Relaxed structures from a DFT study of these cases:
- Si on Zn's site with added H near the interface of amorphous Al2O3 on amorphous InGaZn4O7
- Si on Zn's site near the interface of amorphous Al2O3 on amorphous InGaZn4O7

They can include metastable forms and reference structures, such as a clean host or a free molecule. Learned potentials proposed many of the starting structures, and made any amorphous part.

A periodic cell (Al52Ga11HIn11O155SiZn43, charge +2, net moment 1 μB), relaxed in r2SCAN:
274
Lattice="11 0 0 0 11 0 0 0 25.5228" pbc="T T T"
Al 3.623 1.343 0
Zn 3.549 4.355 0.034
Zn 0.549 1.303 0.175
O 5.496 3.855 0.16
O 8.564 7.746 0.197
Al 10.679 4.557 0.342
Zn 2.276 6.927 0.34
Zn 10.521 7.872 0.421
Zn 5.093 8.629 0.409
Ga 6.64 0.485 0.513
O 7.009 9.717 0.612
In 7.563 5.814 0.664
O 3.204 8.815 0.781
Zn 8.617 2.303 1.385
O 3.005 5.572 1.43
O 6.025 7.192 1.453
O 3.949 1.882 1.659
O 10.416 1.536 1.814
O 7.746 3.973 2.037
O 6.873 1.362 2.116
O 10.851 4.448 2.137
O 0.875 7.578 2.082
In 7.747 8.439 2.158
In 5.693 3.18 2.254
Zn 4.472 6.487 2.37
Zn 1.367 5.673 2.557
O 8.716 6.586 2.583
Zn 2.352 8.866 2.601
Zn 10.655 10.882 2.774
Ga 3.061 0.956 2.989
O 1.666 10.685 2.974
Zn 0.354 2.748 3.144
O 9.535 9.325 3.053
O 4.901 4.859 3.33
Zn 10.497 7.631 3.478
In 8.965 4.773 3.589
O 3.81 7.895 3.595
O 6.974 9.555 3.729
Zn 6.362 0.59 3.823
O 2.177 2.408 3.807
O 4.413 10.968 3.764
O 5.44 2.462 4.417
O 1.972 5.46 4.43
Zn 5.196 9.032 4.376
O 10.214 3.347 4.696
In 3.456 3.839 4.669
Ga 8.684 9.979 4.705
O 10.322 0.143 4.819
Zn 5.794 5.766 4.803
O 1.038 8.439 4.804
Zn 1.163 10.416 4.98
O 9.979 6.377 5.05
Zn 2.673 7.261 5.062
O 7.608 4.965 5.239
O 7.701 0.454 5.359
Zn 4.326 0.656 5.61
O 6.458 7.361 5.598
In 0.396 4.822 5.714
Zn 9.467 1.607 5.879
Ga 8.219 6.785 5.902
O 2.472 0.258 6.143
O 4.707 4.681 6.092
O 8.942 8.695 6.076
In 6.486 3.258 6.16
O 4.978 9.778 6.181
In 10.911 8.042 6.52
O 1.877 3.597 6.639
O 3.383 7.645 6.824
Zn 6.594 10.815 6.833
O 5.434 1.484 7.048
Zn 1.548 1.681 6.96
O 8.25 2.494 7.16
Zn 5.413 8.097 7.151
Zn 3.012 9.611 7.258
O 0.633 6.205 7.393
O 10.749 1.452 7.58
O 8.703 6.659 7.749
O 1.023 9.269 7.737
Zn 4.727 5.151 7.958
O 6.274 4.028 8.244
Zn 2.342 6.867 8.214
O 6.706 9.623 8.348
Zn 4.248 1.232 8.549
Ga 2.021 3.875 8.488
Zn 0.141 10.786 8.492
Zn 9.732 2.803 8.562
O 5.697 6.789 8.615
Zn 7.003 2.285 8.726
Zn 10.28 5.617 8.724
In 8.321 8.496 8.788
O 2.594 2.159 8.879
Zn 7.333 5.553 8.867
O 3.904 10.325 8.89
O 3.161 5.153 9.124
O 0.441 4.041 9.416
O 8.858 4.42 9.484
O 9.556 10.033 9.582
O 5.715 1.399 9.93
O 2.676 7.649 9.949
Zn 5.667 10.229 9.973
O 8.579 1.956 10.095
O 1.183 0.048 10.185
Zn 4.965 7.335 10.248
O 10.654 6.951 10.261
O 7.995 7.06 10.391
In 2.85 9.716 10.61
Ga 8.568 0.232 10.699
In 2.129 1.79 10.938
Ga 8.38 3.616 11.122
Ga 1.331 7.21 11.091
Zn 3.461 5.07 11.207
Zn 10.871 10.015 11.187
O 7.173 10.236 11.218
Si 9.336 6.856 11.264
O 4.742 8.922 11.296
Ga 5.402 2.482 11.364
O 6.592 3.929 11.404
Zn 0.323 4.438 11.373
O 3.708 3.201 11.527
O 3.48 0.398 11.736
O 9.483 5.296 11.899
O 4.893 6.189 11.902
O 1.162 8.822 11.919
O 0.551 2.647 12.039
O 1.688 5.71 12.102
O 9.682 0.154 12.191
O 9.411 7.981 12.438
Zn 6.378 5.358 12.788
O 8.528 2.698 12.857
Ga 10.142 1.771 12.958
Zn 4.609 7.849 12.973
Zn 7.162 9.654 12.951
O 5.633 1.659 13.123
H 8.26 7.1 13.275
Al 4.05 0.62 13.358
Zn 10.992 8.543 13.555
O 7.873 6.386 13.849
Zn 9.668 5.482 13.941
O 2.904 7.595 13.864
Zn 4.282 3.281 14.042
Ga 7.12 2.482 14.095
Zn 1.442 2.818 14.13
Al 1.992 6.086 14.126
O 6.169 8.351 14.105
O 3.059 1.751 14.151
O 6.2 4.126 14.329
O 2.741 4.467 14.256
O 0.238 6.766 14.331
O 4.141 10.092 14.266
O 0.051 1.388 14.43
O 10.667 3.987 14.407
O 1.108 9.733 14.617
O 7.077 10.604 14.631
Al 2.733 9.064 14.848
Al 7.322 7.576 15.295
Al 5.588 9.82 15.337
Al 0.3 0.061 15.481
O 7.771 1.878 15.726
O 8.93 7.943 15.9
O 9.678 10.475 15.929
Al 8.066 0.161 15.955
O 4.591 3.197 16.115
Al 10.774 3.848 16.134
Al 5.892 4.75 16.09
O 4.327 5.65 16.091
O 1.842 5.99 16.055
Al 2.957 4.377 16.169
Al 0.249 6.742 16.156
O 1.487 3.242 16.274
O 6.744 6.349 16.348
O 3.148 8.73 16.48
O 5.268 0.125 16.612
O 10.095 5.497 16.647
O 6.353 8.81 16.635
O 0.958 0.495 16.968
O 7.417 4.147 16.956
O 0.355 8.278 17.035
Al 9.741 9.036 16.977
Al 4.822 1.779 17.142
O 9.848 2.896 17.217
Al 1.602 1.961 17.534
Al 7.981 2.534 17.502
Al 8.531 5.377 17.586
Al 3.519 6.306 17.562
O 7.708 10.964 17.703
Al 1.979 8.748 17.776
Al 6.374 7.418 17.891
O 3.277 1.537 17.965
O 3.056 4.612 17.988
Al 6.068 10.252 18.029
O 6.173 2.335 18.192
O 5.012 6.485 18.532
O 7.763 6.592 18.635
O 2.434 7.247 18.568
O 9.489 9.431 18.686
O 1.068 2.878 18.943
O 2.216 10.069 18.876
O 8.791 1.869 19.05
Al 10.191 3.057 19.109
O 9.148 4.549 19.108
O 5.922 8.798 19.055
Al 8.949 0.121 19.262
Al 3.335 0.367 19.304
O 5.102 0.144 19.365
Al 2.499 4.109 19.579
Al 5.764 3.051 19.74
O 1.118 5.295 20.03
O 3.96 3.036 20.142
O 6.466 4.643 20.095
O 0.731 8.403 20.148
Al 10.006 8.474 20.073
Al 8.186 5.597 20.196
Al 5.199 5.865 20.174
O 10.669 0.255 20.274
Al 1.995 6.971 20.307
Al 1.176 10.142 20.445
O 9.378 6.948 20.493
O 3.552 5.529 20.642
Al 5.016 8.604 20.583
O 7.754 10.77 20.554
O 2.442 0.423 20.831
Al 6.12 0.312 20.93
O 10.494 3.044 20.948
O 3.293 8.3 20.965
O 5.953 2.046 21.177
O 5.86 7.139 21.209
Al 0.515 4.406 21.412
O 9.516 9.161 21.648
Al 10.733 1.441 21.674
O 5.288 9.935 21.674
Al 4.317 2.584 21.88
O 2.126 3.778 22.006
O 8.34 5.546 22.051
O 1.804 6.626 22.126
Al 9.024 7.29 22.21
Al 8.414 10.46 22.234
O 0.947 10.048 22.379
O 9.22 1.116 22.516
Al 3.253 5.314 22.508
Al 2.342 0.304 22.613
Al 2.951 8.047 22.745
O 3.979 1.11 22.793
O 4.702 4.068 22.813
O 1.054 1.606 22.937
O 6.828 0.293 22.972
O 10.754 4.821 22.969
O 7.626 7.931 23.026
Al 5.965 7.211 23.111
O 4.195 6.81 23.153
O 10.421 7.487 23.31
O 7.535 3.366 23.401
Al 8.934 4.569 23.355
Al 10.617 9.3 23.4
Al 5.06 10.516 23.405
Al 7.881 1.645 23.539
O 3.255 9.812 23.49
Al 1.619 3.252 23.749
Al 0.801 6.343 23.662
O 8.964 9.939 23.907
Al 6.026 4.206 24.008
O 2.259 5.072 24.08
O 5.752 8.848 24.124
O 6.518 5.869 24.23
O 1.922 7.845 24.226
Al 7.705 8.877 24.578
O 3.013 2.722 24.71
Al 2.12 9.547 25.016
O 5.05 0.381 25.089
O 0.386 3.139 25.099
O 9.065 4.716 25.135
O 0.297 9.529 25.112
O 8.004 1.453 25.264
O 0.348 6.121 25.437
O 2.183 0.308 25.474

A periodic cell (Al52Ga11HIn11O155SiZn43, charge +2, net moment 1 μB), relaxed in r2SCAN:
274
Lattice="11 0 0 0 11 0 0 0 25.5228" pbc="T T T"
O 2.198 0.308 0.028
Al 3.635 1.346 0.037
Zn 3.583 4.356 0.059
Zn 0.566 1.32 0.182
O 5.53 3.879 0.173
Zn 2.361 6.878 0.243
O 8.579 7.757 0.204
Al 10.694 4.584 0.35
Zn 10.551 7.899 0.436
Zn 5.108 8.651 0.386
Ga 6.665 0.506 0.508
In 7.57 5.834 0.648
O 7.018 9.734 0.601
O 3.218 8.802 0.775
Zn 8.633 2.335 1.395
O 3.016 5.593 1.448
O 6.036 7.208 1.451
O 3.969 1.899 1.693
O 10.436 1.578 1.833
O 6.891 1.383 2.118
O 7.775 4.014 2.059
O 0.846 7.621 2.12
In 7.752 8.467 2.148
O 10.859 4.489 2.15
In 5.725 3.212 2.263
Zn 4.475 6.535 2.379
Zn 1.363 5.739 2.548
O 8.734 6.642 2.641
Zn 2.35 8.88 2.575
Zn 10.669 10.918 2.773
Ga 3.06 0.977 3.014
O 9.531 9.38 3.028
O 1.673 10.696 3.01
Zn 0.353 2.798 3.16
O 4.908 4.902 3.332
Zn 10.467 7.672 3.516
In 8.96 4.824 3.634
O 3.799 7.928 3.615
O 6.957 9.585 3.71
O 4.4 0.009 3.824
Zn 6.332 0.637 3.833
O 2.177 2.434 3.827
O 5.495 2.525 4.388
O 1.966 5.486 4.441
Zn 5.221 9.023 4.411
In 3.463 3.871 4.637
O 10.219 3.395 4.718
Ga 8.665 10.019 4.667
O 10.31 0.183 4.819
Zn 5.785 5.78 4.829
O 0.987 8.444 4.86
Zn 1.128 10.412 5
O 9.971 6.373 5.113
Zn 2.644 7.308 5.074
O 7.599 5.014 5.288
O 7.687 0.48 5.355
O 6.411 7.387 5.623
Zn 4.272 0.585 5.682
In 0.401 4.858 5.739
Zn 9.452 1.606 5.912
Ga 8.184 6.854 5.952
O 8.93 8.701 5.971
O 4.673 4.684 6.096
O 2.417 0.228 6.203
In 6.474 3.266 6.169
O 4.995 9.77 6.21
In 10.844 8.046 6.572
O 1.814 3.597 6.676
Zn 6.603 10.839 6.839
O 3.317 7.677 6.854
O 5.386 1.496 7.037
Zn 1.517 1.67 7.017
O 8.231 2.504 7.168
Zn 5.369 8.117 7.197
O 0.581 6.211 7.448
Zn 2.908 9.599 7.356
O 10.714 1.449 7.621
O 8.676 6.808 7.819
O 0.924 9.278 7.797
Zn 4.696 5.13 7.972
O 6.264 4.041 8.233
Zn 2.312 6.844 8.244
O 6.724 9.71 8.376
Ga 1.988 3.864 8.521
Zn 4.237 1.214 8.574
Zn 9.72 2.829 8.586
O 5.642 6.779 8.618
Zn 0.062 10.794 8.591
Zn 6.992 2.31 8.757
Zn 10.247 5.701 8.839
O 2.571 2.146 8.895
Zn 7.299 5.585 8.888
O 3.876 10.316 8.932
In 8.229 8.539 9.041
O 3.133 5.147 9.13
O 0.403 4.054 9.426
O 8.829 4.458 9.464
O 9.527 10.07 9.702
O 5.706 1.379 9.937
O 2.667 7.665 9.96
O 8.556 1.999 10.094
Zn 5.68 10.246 10.066
O 1.149 0.059 10.245
Zn 4.878 7.363 10.27
O 10.627 7.018 10.377
H 6.339 8.386 10.427
O 8.008 7.004 10.515
In 2.807 9.741 10.664
Ga 8.559 0.319 10.816
In 2.128 1.785 10.982
Ga 8.372 3.658 11.122
Ga 1.335 7.241 11.136
Zn 3.493 5.048 11.259
O 7.194 10.275 11.337
Ga 5.41 2.455 11.393
O 6.569 3.924 11.357
Zn 0.361 4.455 11.389
Si 9.325 6.891 11.445
O 4.654 8.958 11.392
Zn 10.85 10.083 11.357
O 3.713 3.174 11.514
O 3.461 0.394 11.809
O 9.57 5.282 11.897
O 4.912 6.184 11.892
O 1.18 8.848 11.98
O 0.605 2.691 12.081
O 1.736 5.715 12.087
O 9.696 0.306 12.272
O 9.407 8.174 12.475
O 8.501 2.736 12.833
Zn 6.44 5.363 12.768
Zn 4.711 7.819 13.035
Zn 7.621 9.421 12.981
O 5.677 1.594 13.1
Ga 10.176 1.954 13.118
Al 4.13 0.532 13.409
Zn 0.04 8.498 13.637
O 7.91 6.158 13.742
O 2.961 7.525 13.865
Zn 9.584 5.312 13.951
Ga 7.116 2.462 14.082
Zn 4.316 3.254 14.094
Al 2.008 6.04 14.101
O 6.319 8.283 14.105
Zn 1.571 2.69 14.191
O 2.723 4.402 14.242
O 3.204 1.667 14.278
O 6.149 4.067 14.314
O 0.225 6.65 14.254
O 4.221 9.979 14.322
O 0.239 1.234 14.362
O 10.527 3.74 14.38
O 7.231 10.557 14.568
O 1.206 9.606 14.751
Al 2.837 8.927 14.932
Al 7.522 7.29 15.044
Al 5.774 9.765 15.272
Al 0.37 10.98 15.514
O 7.825 1.875 15.685
O 9.029 7.838 15.82
Al 8.136 0.164 15.925
O 9.724 10.411 15.913
O 4.335 5.683 16.014
O 1.815 5.977 16.008
Al 10.748 3.758 16.115
Al 5.888 4.758 16.072
Al 0.192 6.699 16.09
O 4.586 3.236 16.167
Al 2.966 4.407 16.178
O 1.485 3.235 16.262
O 6.793 6.355 16.307
O 5.343 0.157 16.535
O 10.078 5.408 16.573
O 3.165 8.436 16.572
O 6.373 8.884 16.698
O 7.406 4.115 16.948
O 0.942 0.496 17.009
Al 9.727 8.97 16.959
Al 4.835 1.769 17.115
O 0.331 8.198 17.057
O 9.85 2.824 17.233
Al 3.518 6.467 17.437
Al 1.609 1.964 17.535
Al 7.966 2.486 17.513
Al 8.517 5.353 17.549
O 7.753 0.044 17.683
Al 6.418 7.459 17.839
Al 1.923 8.662 17.837
O 3.284 1.523 17.94
O 3.073 4.708 17.951
Al 6.102 10.25 17.977
O 6.17 2.321 18.195
O 5.016 6.558 18.466
O 7.786 6.595 18.593
O 2.412 7.193 18.618
O 9.472 9.428 18.659
O 2.223 10.042 18.846
O 1.085 2.912 18.925
O 8.78 1.898 19.106
Al 10.194 3.062 19.112
O 9.17 4.563 19.085
O 6 8.826 19.085
Al 8.956 0.14 19.247
O 5.102 0.135 19.316
Al 3.338 0.343 19.265
Al 2.51 4.16 19.507
Al 5.753 3.082 19.718
O 3.948 3.084 20.114
O 6.459 4.677 20.055
O 1.134 5.282 20.064
Al 5.195 5.914 20.105
O 0.73 8.408 20.135
Al 10.002 8.494 20.058
Al 8.197 5.611 20.164
O 10.681 0.252 20.26
Al 2.018 6.952 20.332
Al 1.187 10.139 20.429
O 9.365 6.972 20.477
O 3.569 5.565 20.648
Al 5.045 8.634 20.573
O 7.761 10.793 20.551
O 2.455 0.421 20.801
Al 6.114 0.334 20.861
O 10.528 3.032 20.953
O 3.311 8.33 20.971
O 5.925 2.058 21.149
O 5.859 7.151 21.202
Al 0.561 4.371 21.431
O 9.52 9.177 21.643
Al 10.749 1.428 21.674
O 5.3 9.979 21.663
Al 4.287 2.618 21.855
O 8.367 5.543 22.035
O 2.173 3.772 22.061
O 1.826 6.635 22.142
Al 9.031 7.296 22.195
Al 8.409 10.476 22.229
O 0.959 10.059 22.363
O 9.239 1.12 22.521
Al 3.285 5.333 22.516
Al 2.36 0.314 22.589
Al 2.969 8.076 22.741
O 3.975 1.142 22.786
O 4.719 4.079 22.82
O 6.844 0.315 23.002
O 1.07 1.606 22.952
O 10.787 4.818 22.979
O 7.639 7.928 23.026
Al 5.975 7.222 23.094
O 4.206 6.837 23.173
Al 8.958 4.578 23.348
O 10.428 7.496 23.298
O 7.558 3.376 23.408
Al 10.623 9.312 23.384
Al 5.081 10.563 23.392
Al 7.908 1.655 23.548
O 3.264 9.847 23.5
Al 0.803 6.358 23.654
Al 1.644 3.259 23.777
O 8.972 9.945 23.902
Al 6.046 4.213 24.001
O 2.296 5.103 24.113
O 5.768 8.871 24.108
O 6.528 5.88 24.225
O 1.925 7.877 24.215
Al 7.716 8.886 24.568
O 3.023 2.727 24.755
Al 2.13 9.564 25.021
O 5.064 0.407 25.099
O 0.402 3.159 25.119
O 9.082 4.739 25.136
O 0.305 9.554 25.102
O 8.039 1.475 25.277
O 0.37 6.147 25.443

A periodic cell (Al52Ga11HIn11O155SiZn43, charge +3), relaxed in r2SCAN:
274
Lattice="11 0 0 0 11 0 0 0 25.5228" pbc="T T T"
O 2.188 0.307 0.028
Al 3.624 1.347 0.035
Zn 3.564 4.364 0.045
Zn 0.557 1.316 0.192
O 5.518 3.886 0.168
O 8.562 7.75 0.206
Al 10.681 4.576 0.35
Zn 2.321 6.907 0.294
Zn 10.533 7.894 0.41
Zn 5.099 8.653 0.398
Ga 6.651 0.505 0.51
In 7.547 5.828 0.636
O 7.006 9.733 0.612
O 3.211 8.81 0.784
Zn 8.627 2.341 1.386
O 3.013 5.588 1.45
O 6.041 7.206 1.456
O 3.964 1.908 1.689
O 10.427 1.585 1.846
O 6.882 1.394 2.119
O 7.762 4.019 2.062
O 0.866 7.619 2.092
O 10.849 4.491 2.153
In 7.756 8.47 2.154
In 5.707 3.21 2.252
Zn 4.478 6.524 2.369
Zn 1.36 5.731 2.549
Zn 2.353 8.892 2.594
O 8.756 6.66 2.657
Zn 10.684 10.93 2.794
Ga 3.069 0.986 3.018
O 9.54 9.393 3.048
O 1.682 10.713 3.019
Zn 0.362 2.804 3.161
O 4.931 4.898 3.337
Zn 10.482 7.679 3.477
In 8.97 4.829 3.619
O 3.822 7.926 3.606
O 6.977 9.584 3.73
O 4.426 -0.001 3.79
Zn 6.368 0.606 3.814
O 2.186 2.453 3.828
O 5.433 2.494 4.433
O 1.969 5.505 4.438
Zn 5.207 9.058 4.399
In 3.465 3.899 4.64
O 10.237 3.422 4.726
Ga 8.69 10.033 4.689
O 10.334 0.198 4.842
Zn 5.804 5.815 4.82
O 1.039 8.468 4.807
Zn 1.17 10.444 5.029
O 9.986 6.419 5.116
Zn 2.68 7.31 5.069
O 7.616 5.028 5.284
O 7.695 0.484 5.376
Zn 4.362 0.699 5.627
O 6.45 7.41 5.63
In 0.406 4.895 5.743
Zn 9.473 1.64 5.904
Ga 8.222 6.887 5.929
O 8.953 8.742 6.031
O 2.503 0.335 6.15
In 6.479 3.29 6.142
O 4.685 4.732 6.089
O 4.987 9.805 6.208
In 10.904 8.091 6.521
O 1.841 3.66 6.685
O 3.38 7.685 6.842
Zn 1.542 1.734 6.947
Zn 6.611 10.813 6.859
O 5.462 1.502 7.085
O 8.258 2.562 7.15
Zn 5.415 8.14 7.203
Zn 3.014 9.66 7.264
O 0.602 6.272 7.44
O 10.758 1.537 7.607
O 0.992 9.422 7.629
O 8.708 6.811 7.819
Zn 4.704 5.191 7.962
O 6.236 4.027 8.204
Zn 2.357 6.892 8.229
O 6.724 9.651 8.407
Ga 1.994 3.904 8.531
Zn 0.15 10.87 8.536
Zn 4.232 1.251 8.566
Zn 9.728 2.905 8.552
O 5.765 6.788 8.606
Zn 6.969 2.29 8.693
Zn 7.346 5.535 8.685
Zn 10.27 5.771 8.84
O 2.588 2.201 8.927
O 3.918 10.349 8.899
In 8.333 8.568 8.979
O 3.151 5.192 9.13
O 0.4 4.14 9.417
O 8.825 4.531 9.466
O 9.587 10.138 9.624
O 5.717 1.406 9.945
O 2.414 7.738 9.915
O 8.571 2.063 10.049
Zn 5.697 10.28 10.072
O 1.196 0.077 10.223
O 10.428 7.147 10.373
Zn 5.553 7.296 10.406
O 7.813 7.215 10.617
In 2.864 9.687 10.583
Ga 8.555 0.361 10.661
In 2.159 1.789 11.002
Ga 8.332 3.709 11.091
Ga 1.161 7.296 11.118
Zn 3.455 5.114 11.17
O 4.781 8.856 11.255
Zn 10.896 10.174 11.329
O 7.258 10.27 11.275
Ga 5.401 2.489 11.384
O 6.544 3.963 11.369
Zn 0.309 4.478 11.383
Si 9.17 6.992 11.496
O 3.706 3.22 11.56
O 3.501 0.341 11.758
O 9.483 5.37 11.891
O 4.913 6.166 11.905
O 0.546 2.688 12.027
O 1.142 8.892 12.009
O 1.658 5.767 12.059
O 9.602 0.29 12.265
O 9.378 8.259 12.543
O 8.458 2.753 12.803
Zn 6.409 5.357 12.828
Zn 4.365 7.8 12.844
Zn 8.193 9.936 12.95
O 5.675 1.586 13.09
Ga 10.138 2.024 13.123
H 6.477 8.462 13.306
Al 4.127 0.525 13.369
O 7.877 6.24 13.738
Zn 0.072 8.506 13.651
Zn 9.544 5.342 13.94
O 2.834 7.533 13.898
Zn 4.263 3.274 14.044
Ga 7.084 2.484 14.069
Al 1.912 6.02 14.095
O 6.109 8.152 14.146
O 3.173 1.662 14.202
Zn 1.544 2.666 14.197
O 2.659 4.399 14.221
O 0.197 1.217 14.317
O 6.114 4.071 14.321
O 0.148 6.652 14.26
O 4.186 9.974 14.297
O 10.463 3.736 14.36
O 7.23 10.412 14.559
O 1.184 9.635 14.777
Al 2.796 8.947 14.963
Al 7.505 7.293 15.108
Al 5.695 9.773 15.294
Al 0.326 -0.001 15.514
O 7.774 1.825 15.648
Al 8.087 0.124 15.931
O 9.002 7.826 15.87
O 9.685 10.395 15.883
O 4.282 5.668 16.014
O 1.743 5.947 15.992
O 4.54 3.218 16.137
Al 10.704 3.749 16.104
Al 5.836 4.737 16.082
Al 0.135 6.693 16.103
O 1.442 3.214 16.242
Al 2.909 4.404 16.166
O 6.735 6.333 16.308
O 5.332 0.147 16.515
O 10.029 5.39 16.562
O 3.156 8.454 16.584
O 6.343 8.851 16.665
O 7.375 4.092 16.928
O 0.872 0.513 17.014
Al 9.72 8.977 16.976
Al 4.804 1.765 17.104
O 0.316 8.193 17.057
O 9.802 2.81 17.213
Al 1.579 1.961 17.539
Al 7.938 2.465 17.504
Al 3.506 6.426 17.47
Al 8.489 5.316 17.561
O 7.723 0.016 17.678
Al 6.389 7.433 17.847
Al 1.907 8.649 17.85
O 3.255 1.5 17.92
O 3.03 4.682 17.943
Al 6.078 10.234 17.987
O 6.141 2.309 18.177
O 5.002 6.514 18.473
O 7.762 6.572 18.587
O 2.397 7.176 18.618
O 9.46 9.429 18.666
O 2.197 10.044 18.838
O 1.052 2.909 18.918
O 8.752 1.881 19.094
Al 10.167 3.044 19.116
O 9.145 4.543 19.087
O 5.963 8.802 19.065
O 5.085 0.122 19.308
Al 8.949 0.131 19.268
Al 3.319 0.337 19.266
Al 2.488 4.153 19.52
Al 5.734 3.065 19.713
O 3.928 3.067 20.101
O 6.446 4.656 20.057
O 1.11 5.276 20.067
Al 5.182 5.89 20.123
O 0.716 8.401 20.121
Al 9.987 8.484 20.063
Al 8.179 5.598 20.173
O 10.661 0.25 20.259
Al 1.998 6.943 20.337
Al 1.168 10.134 20.43
O 9.339 6.967 20.473
O 7.74 10.773 20.549
O 3.547 5.548 20.642
Al 5.023 8.618 20.574
O 2.437 0.417 20.799
Al 6.098 0.322 20.875
O 10.505 3.021 20.952
O 3.29 8.318 20.967
O 5.904 2.046 21.143
O 5.848 7.14 21.196
Al 0.539 4.36 21.433
O 9.511 9.171 21.645
Al 10.732 1.42 21.681
O 5.28 9.963 21.66
Al 4.263 2.609 21.852
O 2.158 3.758 22.048
O 8.356 5.534 22.036
O 1.81 6.63 22.143
Al 9.018 7.285 22.199
Al 8.391 10.461 22.232
O 0.944 10.051 22.355
O 9.219 1.107 22.517
Al 3.268 5.324 22.517
Al 2.344 0.307 22.589
Al 2.954 8.066 22.746
O 3.961 1.131 22.781
O 4.704 4.073 22.809
O 6.824 0.307 22.991
O 1.055 1.598 22.952
O 10.772 4.805 22.982
O 7.624 7.927 23.021
Al 5.961 7.218 23.095
O 4.194 6.828 23.162
O 10.417 7.487 23.3
O 7.542 3.367 23.403
Al 8.944 4.566 23.351
Al 10.61 9.307 23.382
Al 5.062 10.553 23.394
Al 7.89 1.647 23.545
O 3.248 9.839 23.499
Al 0.798 6.349 23.662
Al 1.629 3.252 23.776
O 8.957 9.938 23.904
Al 6.03 4.207 23.993
O 2.276 5.089 24.104
O 5.756 8.865 24.115
O 6.517 5.874 24.214
O 1.919 7.865 24.226
Al 7.699 8.881 24.571
O 3.016 2.725 24.746
Al 2.12 9.561 25.024
O 5.053 0.405 25.098
O 0.392 3.151 25.123
O 9.066 4.727 25.139
O 0.294 9.551 25.096
O 8.024 1.471 25.276
O 0.354 6.138 25.444
